Relaxed structures from a DFT study of Hf(NEtMe)4 adsorbed on TiN(111), with a full layer of NH in the places of the next N

They can include metastable forms and reference structures, such as a clean host or a free molecule. Learned potentials proposed many of the starting structures, and made any amorphous part.

A slab (C12H51HfN80O19Ti76), relaxed in r2SCAN+rVV10 with the first 76 atoms held:
239
Lattice="13.0203 0 0 -6.5102 11.2759 0 0 0 34" pbc="T T F"
O 1.713 0.198 5
O 6.853 0.791 5
O 11.992 1.385 5
O 4.112 1.978 5
O 9.251 2.572 5
O 1.371 3.165 5
O 6.51 3.759 5
O -1.371 4.352 5
O 3.769 4.946 5
O 8.909 5.539 5
O 1.028 6.133 5
O 6.168 6.726 5
O -1.713 7.319 5
O 3.426 7.913 5
O -4.454 8.506 5
O 0.685 9.1 5
O 5.825 9.693 5
O -2.056 10.287 5
O 3.084 10.88 5
Ti 3.426 0.396 5.95
Ti 8.566 0.989 5.95
Ti 0.685 1.583 5.95
Ti 5.825 2.176 5.95
Ti 10.964 2.769 5.95
Ti 3.084 3.363 5.95
Ti 8.223 3.957 5.95
Ti 0.343 4.55 5.95
Ti 5.482 5.143 5.95
Ti -2.398 5.737 5.95
Ti 2.741 6.33 5.95
Ti 7.881 6.924 5.95
Ti 0 7.517 5.95
Ti 5.14 8.111 5.95
Ti -2.741 8.704 5.95
Ti 2.398 9.298 5.95
Ti -5.482 9.891 5.95
Ti -0.343 10.485 5.95
Ti 4.797 11.078 5.95
N 0 0 7.17
N 5.14 0.594 7.17
N 10.279 1.187 7.17
N 2.398 1.78 7.17
N 7.538 2.374 7.17
N -0.343 2.967 7.17
N 4.797 3.561 7.17
N 9.937 4.154 7.17
N 2.056 4.748 7.17
N 7.195 5.341 7.17
N -0.685 5.935 7.17
N 4.454 6.528 7.17
N -3.426 7.122 7.17
N 1.713 7.715 7.17
N 6.853 8.309 7.17
N -1.028 8.902 7.17
N 4.112 9.495 7.17
N -3.769 10.089 7.17
N 1.371 10.682 7.17
Ti 1.713 0.198 8.389
Ti 6.853 0.791 8.389
Ti 11.992 1.385 8.389
Ti 4.112 1.978 8.389
Ti 9.251 2.572 8.389
Ti 1.371 3.165 8.389
Ti 6.51 3.759 8.389
Ti -1.371 4.352 8.389
Ti 3.769 4.946 8.389
Ti 8.909 5.539 8.389
Ti 1.028 6.133 8.389
Ti 6.168 6.726 8.389
Ti -1.713 7.319 8.389
Ti 3.426 7.913 8.389
Ti -4.454 8.506 8.389
Ti 0.685 9.1 8.389
Ti 5.825 9.693 8.389
Ti -2.056 10.287 8.389
Ti 3.084 10.88 8.389
N 3.427 0.396 9.609
N 8.567 0.99 9.609
N 0.686 1.583 9.61
N 5.826 2.176 9.609
N 10.965 2.771 9.611
N 3.085 3.363 9.61
N 8.225 3.957 9.61
N 0.343 4.55 9.61
N 5.482 5.144 9.61
N -2.398 5.736 9.611
N 2.742 6.33 9.61
N 7.882 6.923 9.61
N 0.001 7.517 9.609
N 5.14 8.111 9.609
N -2.741 8.704 9.609
N 2.4 9.299 9.609
N -5.482 9.891 9.609
N -0.342 10.485 9.608
N 4.797 11.078 9.609
Ti 0.001 0 10.828
Ti 5.141 0.594 10.829
Ti 10.281 1.188 10.831
Ti 2.401 1.782 10.834
Ti 7.541 2.374 10.832
Ti -0.34 2.968 10.836
Ti 4.8 3.56 10.831
Ti 9.938 4.155 10.835
Ti 2.06 4.747 10.831
Ti 7.196 5.341 10.828
Ti -0.685 5.933 10.834
Ti 4.458 6.53 10.834
Ti -3.423 7.121 10.835
Ti 1.718 7.718 10.827
Ti 6.855 8.309 10.829
Ti -1.028 8.903 10.829
Ti 4.113 9.495 10.835
Ti -3.769 10.089 10.829
Ti 1.372 10.684 10.83
N 1.713 0.196 12.048
N 6.854 0.792 12.048
N 11.992 1.384 12.05
N 6.511 3.759 12.049
N 1.031 6.131 12.045
N 6.168 6.726 12.049
N -4.455 8.506 12.049
N 0.688 9.102 12.045
N 5.826 9.693 12.05
N -2.057 10.286 12.047
N 4.112 1.979 12.051
N 9.253 2.572 12.052
N 1.373 3.167 12.054
N -1.37 4.354 12.058
N 3.769 4.944 12.051
N 8.912 5.538 12.053
N -1.716 7.317 12.052
N 3.426 7.914 12.053
N 3.083 10.881 12.051
Ti 3.431 0.391 13.279
Ti 8.568 0.99 13.284
Ti 0.687 1.578 13.276
Ti 5.825 2.174 13.278
Ti 10.964 2.772 13.286
Ti 3.081 3.364 13.294
Ti 8.221 3.957 13.281
Ti 0.349 4.546 13.291
Ti 5.482 5.142 13.279
Ti -2.391 5.737 13.305
Ti 2.741 6.336 13.284
Ti 7.876 6.922 13.276
Ti -0.004 7.522 13.263
Ti 5.139 8.112 13.284
Ti -2.741 8.702 13.284
Ti 2.399 9.299 13.288
Ti -5.482 9.889 13.283
Ti -0.34 10.487 13.275
Ti 4.799 11.082 13.279
N 2.399 1.771 14.346
N 1.704 7.714 14.348
N -1.025 8.903 14.341
N 0.001 0 14.356
N 5.141 0.591 14.353
N 10.281 1.187 14.357
N 7.537 2.373 14.354
N -0.34 2.963 14.354
N 4.798 3.559 14.353
N 9.935 4.153 14.361
N 2.056 4.753 14.36
N 7.194 5.34 14.356
N -0.675 5.939 14.353
N 4.454 6.527 14.354
N -3.43 7.122 14.355
N 6.852 8.307 14.356
N 4.115 9.498 14.351
N -3.767 10.087 14.357
N 1.37 10.681 14.358
H 5.148 0.588 15.368
H 10.282 1.181 15.372
H 2.382 1.729 15.358
H 7.536 2.37 15.369
H -0.336 2.937 15.368
H 4.842 3.544 15.366
H 9.903 4.143 15.375
H 2.117 4.825 15.373
H 7.196 5.34 15.37
H -0.533 5.978 15.357
H 4.487 6.507 15.367
H -3.491 7.122 15.368
H 1.622 7.723 15.359
H 6.853 8.302 15.37
H -1.016 8.934 15.352
H 4.141 9.517 15.364
H -3.768 10.086 15.371
H 1.36 10.694 15.373
H -6.509 11.273 15.37
H -1.763 7.172 16.537
H 3.173 3.062 16.696
H -1.301 4.598 16.742
H 3.105 7.576 16.749
H 1.467 3.33 16.949
H 4.667 4.894 17.032
H 2.697 9.267 17.046
H 0.012 8.83 17.26
C 2.439 3.371 17.456
C 3.115 8.361 17.515
C -1.424 7.238 17.582
H -1.636 9.386 17.605
H 4.174 8.562 17.736
C -1.011 4.869 17.769
N 2.718 4.742 17.858
N -0.446 6.205 17.862
C -0.886 8.632 17.853
C 4.146 4.983 17.999
H -0.284 4.114 18.105
H -2.319 7.067 18.204
H 2.266 1.357 18.251
H -1.898 4.759 18.412
H 4.336 5.992 18.379
C 2.449 2.373 18.612
Hf 1.435 6.148 18.639
H 4.629 4.282 18.695
N 2.354 7.96 18.681
H -0.616 8.753 18.906
H 3.409 2.375 19.131
H 1.674 2.625 19.341
H 1.942 9.926 19.285
C 2.302 8.976 19.716
H 4.399 9.577 19.734
C 3.634 9.216 20.422
H 1.56 8.667 20.459
H -0.977 5.72 20.567
N 1.096 5.675 20.587
H 3.142 5.235 20.791
H 3.992 8.289 20.876
H 3.521 9.963 21.211
C -0.169 5.619 21.297
C 2.227 5.249 21.391
H 2.083 4.231 21.786
H -0.287 4.628 21.767
H -0.278 7.691 21.916
H 2.415 5.913 22.245
C -0.333 6.698 22.366
H -1.3 6.601 22.864
H 0.441 6.629 23.132

A slab (C12H51HfN80O19Ti76), relaxed in r2SCAN+rVV10 with the first 76 atoms held:
239
Lattice="13.0203 0 0 -6.5102 11.2759 0 0 0 34" pbc="T T F"
O 1.713 0.198 5
O 6.853 0.791 5
O 11.992 1.385 5
O 4.112 1.978 5
O 9.251 2.572 5
O 1.371 3.165 5
O 6.51 3.759 5
O -1.371 4.352 5
O 3.769 4.946 5
O 8.909 5.539 5
O 1.028 6.133 5
O 6.168 6.726 5
O -1.713 7.319 5
O 3.426 7.913 5
O -4.454 8.506 5
O 0.685 9.1 5
O 5.825 9.693 5
O -2.056 10.287 5
O 3.084 10.88 5
Ti 3.426 0.396 5.95
Ti 8.566 0.989 5.95
Ti 0.685 1.583 5.95
Ti 5.825 2.176 5.95
Ti 10.964 2.769 5.95
Ti 3.084 3.363 5.95
Ti 8.223 3.957 5.95
Ti 0.343 4.55 5.95
Ti 5.482 5.143 5.95
Ti -2.398 5.737 5.95
Ti 2.741 6.33 5.95
Ti 7.881 6.924 5.95
Ti 0 7.517 5.95
Ti 5.14 8.111 5.95
Ti -2.741 8.704 5.95
Ti 2.398 9.298 5.95
Ti -5.482 9.891 5.95
Ti -0.343 10.485 5.95
Ti 4.797 11.078 5.95
N 0 0 7.17
N 5.14 0.594 7.17
N 10.279 1.187 7.17
N 2.398 1.78 7.17
N 7.538 2.374 7.17
N -0.343 2.967 7.17
N 4.797 3.561 7.17
N 9.937 4.154 7.17
N 2.056 4.748 7.17
N 7.195 5.341 7.17
N -0.685 5.935 7.17
N 4.454 6.528 7.17
N -3.426 7.122 7.17
N 1.713 7.715 7.17
N 6.853 8.309 7.17
N -1.028 8.902 7.17
N 4.112 9.495 7.17
N -3.769 10.089 7.17
N 1.371 10.682 7.17
Ti 1.713 0.198 8.389
Ti 6.853 0.791 8.389
Ti 11.992 1.385 8.389
Ti 4.112 1.978 8.389
Ti 9.251 2.572 8.389
Ti 1.371 3.165 8.389
Ti 6.51 3.759 8.389
Ti -1.371 4.352 8.389
Ti 3.769 4.946 8.389
Ti 8.909 5.539 8.389
Ti 1.028 6.133 8.389
Ti 6.168 6.726 8.389
Ti -1.713 7.319 8.389
Ti 3.426 7.913 8.389
Ti -4.454 8.506 8.389
Ti 0.685 9.1 8.389
Ti 5.825 9.693 8.389
Ti -2.056 10.287 8.389
Ti 3.084 10.88 8.389
N 3.427 0.396 9.609
N 8.567 0.989 9.608
N 0.687 1.583 9.61
N 5.825 2.177 9.61
N 10.966 2.77 9.609
N 3.085 3.363 9.611
N 8.223 3.957 9.609
N 0.344 4.549 9.61
N 5.482 5.144 9.611
N -2.398 5.737 9.609
N 2.742 6.33 9.611
N 7.88 6.924 9.61
N 0.001 7.518 9.609
N 5.14 8.111 9.61
N -2.741 8.704 9.609
N 2.399 9.298 9.61
N -5.482 9.891 9.609
N -0.341 10.485 9.609
N 4.798 11.078 9.61
Ti 0.002 0 10.829
Ti 5.142 0.593 10.828
Ti 10.281 1.188 10.829
Ti 2.401 1.779 10.834
Ti 7.541 2.373 10.828
Ti -0.339 2.967 10.834
Ti 4.798 3.561 10.834
Ti 9.94 4.154 10.829
Ti 2.057 4.746 10.833
Ti 7.196 5.342 10.834
Ti -0.683 5.934 10.829
Ti 4.457 6.528 10.836
Ti -3.424 7.122 10.828
Ti 1.715 7.718 10.829
Ti 6.855 8.309 10.834
Ti -1.027 8.904 10.83
Ti 4.113 9.497 10.832
Ti -3.767 10.09 10.831
Ti 1.372 10.682 10.834
N 1.714 0.198 12.05
N 6.853 0.791 12.048
N 11.994 1.383 12.049
N 9.253 2.571 12.047
N 8.91 5.54 12.047
N 1.027 6.131 12.046
N -1.715 7.32 12.046
N -4.453 8.505 12.05
N 5.826 9.694 12.05
N -2.054 10.287 12.05
N 4.112 1.979 12.051
N 1.372 3.167 12.055
N 6.509 3.76 12.05
N -1.368 4.352 12.051
N 3.771 4.943 12.055
N 6.168 6.725 12.056
N 3.425 7.916 12.051
N 0.687 9.101 12.051
N 3.085 10.878 12.051
Ti 3.433 0.395 13.28
Ti 8.572 0.99 13.277
Ti 0.69 1.582 13.281
Ti 5.83 2.173 13.276
Ti 10.965 2.771 13.279
Ti 3.08 3.369 13.296
Ti 8.226 3.951 13.272
Ti 0.341 4.55 13.294
Ti 5.48 5.147 13.302
Ti -2.4 5.736 13.28
Ti 2.738 6.329 13.274
Ti 7.88 6.925 13.286
Ti 0 7.521 13.271
Ti 5.142 8.11 13.285
Ti -2.743 8.703 13.281
Ti 2.401 9.294 13.295
Ti -5.479 9.897 13.279
Ti -0.341 10.483 13.283
Ti 4.8 11.08 13.28
N 7.203 5.335 14.347
N -0.687 5.941 14.344
N 1.373 10.686 14.348
N 0.002 0 14.357
N 5.143 0.594 14.356
N 10.281 1.187 14.355
N 2.403 1.777 14.356
N 7.54 2.373 14.352
N -0.345 2.964 14.354
N 4.8 3.558 14.357
N 9.935 4.154 14.352
N 2.053 4.751 14.362
N 4.449 6.532 14.35
N -3.426 7.121 14.357
N 1.712 7.708 14.352
N 6.855 8.312 14.354
N -1.027 8.9 14.353
N 4.115 9.495 14.359
N -3.767 10.089 14.354
H 0.006 0 15.372
H 5.15 0.589 15.371
H 10.291 1.19 15.369
H 2.422 1.749 15.37
H 7.547 2.369 15.367
H -0.35 2.908 15.366
H 4.817 3.488 15.368
H 9.941 4.149 15.366
H 2.042 4.809 15.379
H 7.256 5.295 15.358
H -0.688 5.988 15.356
H 4.372 6.594 15.361
H -3.42 7.119 15.372
H 1.667 7.658 15.364
H 6.875 8.348 15.368
H -1.039 8.891 15.368
H 4.147 9.514 15.373
H -3.763 10.087 15.369
H 1.369 10.721 15.36
H -0.213 4.534 16.703
H 5.347 5.16 16.722
H 6.314 6.606 16.661
H 2.583 8.998 16.816
H 0.865 9.329 16.816
H 1.583 3.001 16.904
H 3.942 3.725 17.267
C 5.725 5.976 17.344
H 5.282 8.696 17.341
H 8.732 0.051 17.445
C 1.738 9.219 17.481
C 0.103 5.024 17.634
H -0.17 6.08 17.565
N 1.531 4.871 17.849
C 1.887 3.465 17.858
N 4.606 6.747 17.857
H 7.464 4.854 17.987
H 3.63 2.197 18.091
C 3.374 3.258 18.075
C 5.006 8.099 18.225
C 1.994 10.552 18.183
C 6.631 5.406 18.431
N 1.532 8.083 18.36
H -0.484 4.574 18.452
Hf 2.701 6.418 18.524
H 1.322 2.937 18.646
H -0.542 8.418 18.608
H 4.186 8.63 18.727
H 1.124 10.884 18.751
H 5.857 8.115 18.919
H 2.839 10.479 18.871
H 3.696 3.693 19.028
H 6.073 4.724 19.076
H 7.054 6.193 19.059
C 0.362 8.215 19.205
H 0.183 7.29 19.762
H 0.457 9.018 19.948
N 2.853 6.036 20.522
H 1.118 4.862 20.595
H 4.756 6.852 20.722
C 1.837 5.328 21.275
C 3.912 6.573 21.361
H 3.147 8.588 21.535
H 2.281 4.527 21.887
H 4.287 5.783 22.034
H 1.269 5.978 21.956
C 3.495 7.786 22.191
H 4.334 8.161 22.781
H 2.687 7.542 22.882

A slab (C12H51HfN80O19Ti76), relaxed in r2SCAN+rVV10 with the first 76 atoms held:
239
Lattice="13.0203 0 0 -6.5102 11.2759 0 0 0 34" pbc="T T F"
O 1.713 0.198 5
O 6.853 0.791 5
O 11.992 1.385 5
O 4.112 1.978 5
O 9.251 2.572 5
O 1.371 3.165 5
O 6.51 3.759 5
O -1.371 4.352 5
O 3.769 4.946 5
O 8.909 5.539 5
O 1.028 6.133 5
O 6.168 6.726 5
O -1.713 7.319 5
O 3.426 7.913 5
O -4.454 8.506 5
O 0.685 9.1 5
O 5.825 9.693 5
O -2.056 10.287 5
O 3.084 10.88 5
Ti 3.426 0.396 5.95
Ti 8.566 0.989 5.95
Ti 0.685 1.583 5.95
Ti 5.825 2.176 5.95
Ti 10.964 2.769 5.95
Ti 3.084 3.363 5.95
Ti 8.223 3.957 5.95
Ti 0.343 4.55 5.95
Ti 5.482 5.143 5.95
Ti -2.398 5.737 5.95
Ti 2.741 6.33 5.95
Ti 7.881 6.924 5.95
Ti 0 7.517 5.95
Ti 5.14 8.111 5.95
Ti -2.741 8.704 5.95
Ti 2.398 9.298 5.95
Ti -5.482 9.891 5.95
Ti -0.343 10.485 5.95
Ti 4.797 11.078 5.95
N 0 0 7.17
N 5.14 0.594 7.17
N 10.279 1.187 7.17
N 2.398 1.78 7.17
N 7.538 2.374 7.17
N -0.343 2.967 7.17
N 4.797 3.561 7.17
N 9.937 4.154 7.17
N 2.056 4.748 7.17
N 7.195 5.341 7.17
N -0.685 5.935 7.17
N 4.454 6.528 7.17
N -3.426 7.122 7.17
N 1.713 7.715 7.17
N 6.853 8.309 7.17
N -1.028 8.902 7.17
N 4.112 9.495 7.17
N -3.769 10.089 7.17
N 1.371 10.682 7.17
Ti 1.713 0.198 8.389
Ti 6.853 0.791 8.389
Ti 11.992 1.385 8.389
Ti 4.112 1.978 8.389
Ti 9.251 2.572 8.389
Ti 1.371 3.165 8.389
Ti 6.51 3.759 8.389
Ti -1.371 4.352 8.389
Ti 3.769 4.946 8.389
Ti 8.909 5.539 8.389
Ti 1.028 6.133 8.389
Ti 6.168 6.726 8.389
Ti -1.713 7.319 8.389
Ti 3.426 7.913 8.389
Ti -4.454 8.506 8.389
Ti 0.685 9.1 8.389
Ti 5.825 9.693 8.389
Ti -2.056 10.287 8.389
Ti 3.084 10.88 8.389
N 3.427 0.396 9.61
N 8.567 0.989 9.609
N 0.687 1.583 9.61
N 5.825 2.176 9.609
N 10.966 2.769 9.609
N 3.084 3.363 9.61
N 8.224 3.957 9.609
N 0.344 4.551 9.61
N 5.482 5.144 9.609
N -2.397 5.737 9.61
N 2.741 6.331 9.61
N 7.882 6.924 9.608
N 0.001 7.518 9.611
N 5.14 8.111 9.608
N -2.74 8.705 9.61
N 2.399 9.298 9.61
N -5.481 9.892 9.609
N -0.342 10.485 9.61
N 4.798 11.078 9.609
Ti 0.003 0 10.83
Ti 5.141 0.595 10.831
Ti 10.281 1.186 10.831
Ti 2.401 1.783 10.835
Ti 7.541 2.373 10.832
Ti -0.34 2.967 10.83
Ti 4.799 3.561 10.831
Ti 9.937 4.153 10.828
Ti 2.058 4.748 10.835
Ti 7.197 5.341 10.827
Ti -0.682 5.937 10.835
Ti 4.458 6.53 10.83
Ti -3.424 7.123 10.831
Ti 1.714 7.716 10.833
Ti 6.854 8.311 10.83
Ti -1.026 8.902 10.835
Ti 4.114 9.495 10.829
Ti -3.767 10.089 10.83
Ti 1.373 10.684 10.83
N 11.995 1.385 12.048
N 6.511 3.76 12.048
N -1.37 4.351 12.047
N 8.908 5.538 12.046
N 6.167 6.727 12.048
N 3.428 7.914 12.048
N -4.453 8.509 12.049
N 5.826 9.694 12.05
N -2.055 10.287 12.05
N 3.084 10.882 12.049
N 1.713 0.197 12.05
N 6.855 0.791 12.05
N 4.113 1.979 12.051
N 9.251 2.572 12.05
N 1.372 3.165 12.054
N 3.771 4.945 12.05
N 1.027 6.135 12.055
N -1.71 7.32 12.055
N 0.686 9.098 12.052
Ti 3.431 0.392 13.28
Ti 8.568 0.993 13.289
Ti 0.686 1.585 13.286
Ti 5.824 2.175 13.278
Ti 10.962 2.772 13.278
Ti 3.087 3.361 13.291
Ti 8.222 3.96 13.282
Ti 0.347 4.546 13.283
Ti 5.481 5.145 13.279
Ti -2.399 5.739 13.278
Ti 2.743 6.333 13.278
Ti 7.875 6.924 13.273
Ti 0.001 7.513 13.303
Ti 5.139 8.113 13.283
Ti -2.739 8.703 13.287
Ti 2.401 9.303 13.277
Ti -5.48 9.892 13.285
Ti -0.338 10.488 13.278
Ti 4.801 11.078 13.276
N 10.283 1.187 14.35
N 9.937 4.16 14.347
N -3.431 7.12 14.339
N 0 0.001 14.357
N 5.142 0.593 14.353
N 2.401 1.777 14.353
N 7.538 2.377 14.356
N -0.349 2.968 14.351
N 4.8 3.561 14.356
N 2.059 4.75 14.351
N 7.196 5.343 14.354
N -0.687 5.927 14.36
N 4.454 6.529 14.354
N 1.719 7.718 14.355
N 6.854 8.307 14.354
N -1.025 8.905 14.357
N 4.113 9.497 14.353
N -3.767 10.088 14.358
N 1.373 10.683 14.356
H -3.486 7.104 15.349
H 5.146 0.595 15.368
H 10.326 1.158 15.362
H 2.411 1.742 15.366
H 7.52 2.379 15.37
H -0.377 2.962 15.364
H 4.857 3.568 15.369
H 9.933 4.15 15.36
H 2.089 4.785 15.364
H 7.198 5.348 15.369
H -0.727 5.84 15.37
H 4.463 6.526 15.369
H 1.766 7.755 15.367
H 6.852 8.302 15.368
H -1.008 8.952 15.37
H 4.118 9.501 15.368
H -3.762 10.09 15.373
H 1.377 10.681 15.37
H -6.509 11.272 15.372
H -1.804 7.333 16.536
H 3.201 3.336 16.765
H 0.626 6.734 16.806
H 0.862 4.111 16.944
H 0.934 2.359 16.965
H 9.586 2.373 16.952
H 10.764 3.654 17.218
H 9.479 5.682 17.189
H -4.135 7.328 17.446
C 1.186 3.259 17.554
C -1.99 7.135 17.602
C 10.278 2.789 17.688
C 2.701 3.321 17.737
C -3.397 6.592 17.777
H 11.055 2.05 17.895
C 0.365 6.745 17.875
N -0.977 6.24 18.119
H -1.911 8.117 18.107
H 0.493 7.775 18.244
H 3.073 2.456 18.291
H 2.984 4.221 18.288
H 1.12 6.129 18.392
H 8.638 3.775 18.673
H 0.242 1.152 18.837
N 0.429 3.258 18.79
H -3.601 6.35 18.823
C 9.531 3.188 18.951
H 9.147 2.279 19.442
C 0.5 1.995 19.498
Hf -0.826 4.72 19.467
H 1.495 1.788 19.917
N 10.342 3.95 19.882
H -0.897 7.906 20.224
H -0.21 1.98 20.331
H 8.689 4.787 20.912
H -2.311 7.077 20.883
C 9.607 4.208 21.104
C -1.375 7.578 21.148
N -0.14 5.426 21.259
H 9.296 3.272 21.594
H 1.021 3.691 21.56
H -1.628 8.463 21.735
H 10.218 4.767 21.814
C -0.462 6.663 21.944
C 0.767 4.626 22.063
H 0.466 7.205 22.192
H 1.711 5.157 22.258
H -0.936 6.431 22.913
H 0.328 4.375 23.04

A slab (C12H51HfN80O19Ti76), relaxed in r2SCAN+rVV10 with the first 76 atoms held:
239
Lattice="13.0203 0 0 -6.5102 11.2759 0 0 0 34" pbc="T T F"
O 1.713 0.198 5
O 6.853 0.791 5
O 11.992 1.385 5
O 4.112 1.978 5
O 9.251 2.572 5
O 1.371 3.165 5
O 6.51 3.759 5
O -1.371 4.352 5
O 3.769 4.946 5
O 8.909 5.539 5
O 1.028 6.133 5
O 6.168 6.726 5
O -1.713 7.319 5
O 3.426 7.913 5
O -4.454 8.506 5
O 0.685 9.1 5
O 5.825 9.693 5
O -2.056 10.287 5
O 3.084 10.88 5
Ti 3.426 0.396 5.95
Ti 8.566 0.989 5.95
Ti 0.685 1.583 5.95
Ti 5.825 2.176 5.95
Ti 10.964 2.769 5.95
Ti 3.084 3.363 5.95
Ti 8.223 3.957 5.95
Ti 0.343 4.55 5.95
Ti 5.482 5.143 5.95
Ti -2.398 5.737 5.95
Ti 2.741 6.33 5.95
Ti 7.881 6.924 5.95
Ti 0 7.517 5.95
Ti 5.14 8.111 5.95
Ti -2.741 8.704 5.95
Ti 2.398 9.298 5.95
Ti -5.482 9.891 5.95
Ti -0.343 10.485 5.95
Ti 4.797 11.078 5.95
N 0 0 7.17
N 5.14 0.594 7.17
N 10.279 1.187 7.17
N 2.398 1.78 7.17
N 7.538 2.374 7.17
N -0.343 2.967 7.17
N 4.797 3.561 7.17
N 9.937 4.154 7.17
N 2.056 4.748 7.17
N 7.195 5.341 7.17
N -0.685 5.935 7.17
N 4.454 6.528 7.17
N -3.426 7.122 7.17
N 1.713 7.715 7.17
N 6.853 8.309 7.17
N -1.028 8.902 7.17
N 4.112 9.495 7.17
N -3.769 10.089 7.17
N 1.371 10.682 7.17
Ti 1.713 0.198 8.389
Ti 6.853 0.791 8.389
Ti 11.992 1.385 8.389
Ti 4.112 1.978 8.389
Ti 9.251 2.572 8.389
Ti 1.371 3.165 8.389
Ti 6.51 3.759 8.389
Ti -1.371 4.352 8.389
Ti 3.769 4.946 8.389
Ti 8.909 5.539 8.389
Ti 1.028 6.133 8.389
Ti 6.168 6.726 8.389
Ti -1.713 7.319 8.389
Ti 3.426 7.913 8.389
Ti -4.454 8.506 8.389
Ti 0.685 9.1 8.389
Ti 5.825 9.693 8.389
Ti -2.056 10.287 8.389
Ti 3.084 10.88 8.389
N 3.427 0.395 9.61
N 8.568 0.99 9.609
N 0.685 1.583 9.611
N 5.826 2.176 9.608
N 10.966 2.771 9.61
N 3.084 3.363 9.609
N 8.225 3.957 9.609
N 0.343 4.55 9.611
N 5.483 5.143 9.608
N -2.398 5.737 9.611
N 2.741 6.33 9.609
N 7.882 6.925 9.61
N 0 7.517 9.61
N 5.141 8.111 9.609
N -2.741 8.704 9.611
N 2.399 9.298 9.608
N -5.481 9.891 9.61
N -0.342 10.485 9.609
N 4.799 11.079 9.61
Ti 0.003 0 10.832
Ti 5.142 0.594 10.831
Ti 10.283 1.187 10.83
Ti 2.401 1.781 10.829
Ti 7.54 2.374 10.829
Ti -0.34 2.969 10.837
Ti 4.801 3.559 10.83
Ti 9.939 4.155 10.834
Ti 2.057 4.747 10.831
Ti 7.197 5.342 10.829
Ti -0.684 5.933 10.835
Ti 4.457 6.527 10.827
Ti -3.424 7.124 10.835
Ti 1.717 7.715 10.829
Ti 6.855 8.31 10.832
Ti -1.027 8.904 10.83
Ti 4.114 9.496 10.83
Ti -3.768 10.089 10.836
Ti 1.373 10.683 10.83
N 6.854 0.792 12.049
N 4.114 1.978 12.048
N 9.254 2.571 12.048
N 6.51 3.759 12.049
N 3.771 4.946 12.047
N 6.168 6.724 12.047
N 3.426 7.913 12.046
N 0.686 9.102 12.046
N 3.086 10.881 12.048
N 1.713 0.197 12.052
N 11.993 1.384 12.052
N 1.371 3.166 12.053
N -1.368 4.353 12.058
N 8.909 5.54 12.05
N 1.028 6.129 12.05
N -1.715 7.321 12.052
N -4.452 8.508 12.057
N 5.828 9.694 12.051
N -2.053 10.285 12.052
Ti 3.431 0.399 13.273
Ti 8.568 0.993 13.276
Ti 0.692 1.579 13.28
Ti 5.827 2.177 13.283
Ti 10.968 2.77 13.288
Ti 3.086 3.361 13.276
Ti 8.22 3.958 13.275
Ti 0.343 4.553 13.303
Ti 5.482 5.145 13.283
Ti -2.395 5.734 13.29
Ti 2.741 6.333 13.277
Ti 7.884 6.922 13.281
Ti -0.001 7.518 13.27
Ti 5.134 8.111 13.271
Ti -2.734 8.705 13.296
Ti 2.398 9.299 13.282
Ti -5.48 9.886 13.297
Ti -0.342 10.486 13.284
Ti 4.799 11.078 13.283
N 9.932 4.152 14.346
N 1.711 7.714 14.339
N 6.846 8.303 14.347
N 1.373 10.683 14.347
N 5.141 0.595 14.355
N 10.279 1.187 14.357
N 2.402 1.78 14.353
N 7.54 2.374 14.354
N -0.339 2.963 14.358
N 4.797 3.562 14.354
N 2.063 4.748 14.352
N 7.196 5.342 14.356
N -0.684 5.938 14.363
N 4.454 6.529 14.353
N -3.425 7.119 14.357
N -1.023 8.902 14.362
N 4.11 9.494 14.353
N -3.765 10.092 14.356
N -6.508 11.274 14.359
H -0.001 0.004 15.374
H 5.135 0.591 15.37
H 10.279 1.181 15.372
H 2.411 1.779 15.368
H 7.542 2.369 15.368
H -0.313 2.926 15.372
H 4.803 3.555 15.368
H 9.885 4.141 15.357
H 2.139 4.742 15.363
H 7.199 5.334 15.371
H -0.705 6.008 15.377
H 4.454 6.533 15.368
H -3.436 7.137 15.371
H 1.674 7.707 15.35
H 6.784 8.239 15.356
H -0.918 8.89 15.373
H 4.125 9.485 15.367
H -3.715 10.156 15.366
H 1.4 10.714 15.359
H -1.548 4.202 16.673
H -5.032 9.079 16.664
H 0.815 4.93 16.836
H 2.128 9.315 16.754
H 0.142 10.725 16.933
H 9.622 5.817 17.015
H -2.637 8.674 16.962
H 2.03 7.668 17.339
H 8.193 7.543 17.525
H 9.144 4.213 17.58
C -4.692 8.624 17.596
C 1.87 8.711 17.638
C -1.753 4.592 17.684
C 9.825 5.048 17.765
C -3.23 8.986 17.839
C 0.555 5.17 17.877
H -3.152 10.09 17.87
N -0.813 5.646 17.999
N 0.468 8.903 17.978
C 0.093 10.309 17.952
H 1.272 5.925 18.23
H -0.933 10.443 18.306
H -1.594 3.744 18.373
H 3.874 8.897 18.447
H 7.693 8.995 18.402
H 0.726 4.269 18.486
H 0.736 10.931 18.591
H 9.596 5.467 18.749
Hf -0.826 7.526 18.8
C 2.84 9.035 18.774
N -2.641 8.407 19.036
H 2.734 10.068 19.111
H 2.656 8.379 19.628
H -4.32 8.345 20.342
C -3.32 8.789 20.257
H -3.443 9.882 20.324
H -0.156 5.145 20.682
N -0.182 7.22 20.7
H 0.195 9.276 20.893
H -2.741 8.459 21.12
C -0.079 5.957 21.411
C 0.224 8.363 21.496
H 0.917 5.874 21.876
H 1.254 8.252 21.869
H -2.145 5.798 22.03
H -0.425 8.529 22.366
C -1.151 5.76 22.48
H -1.033 4.791 22.971
H -1.098 6.529 23.252
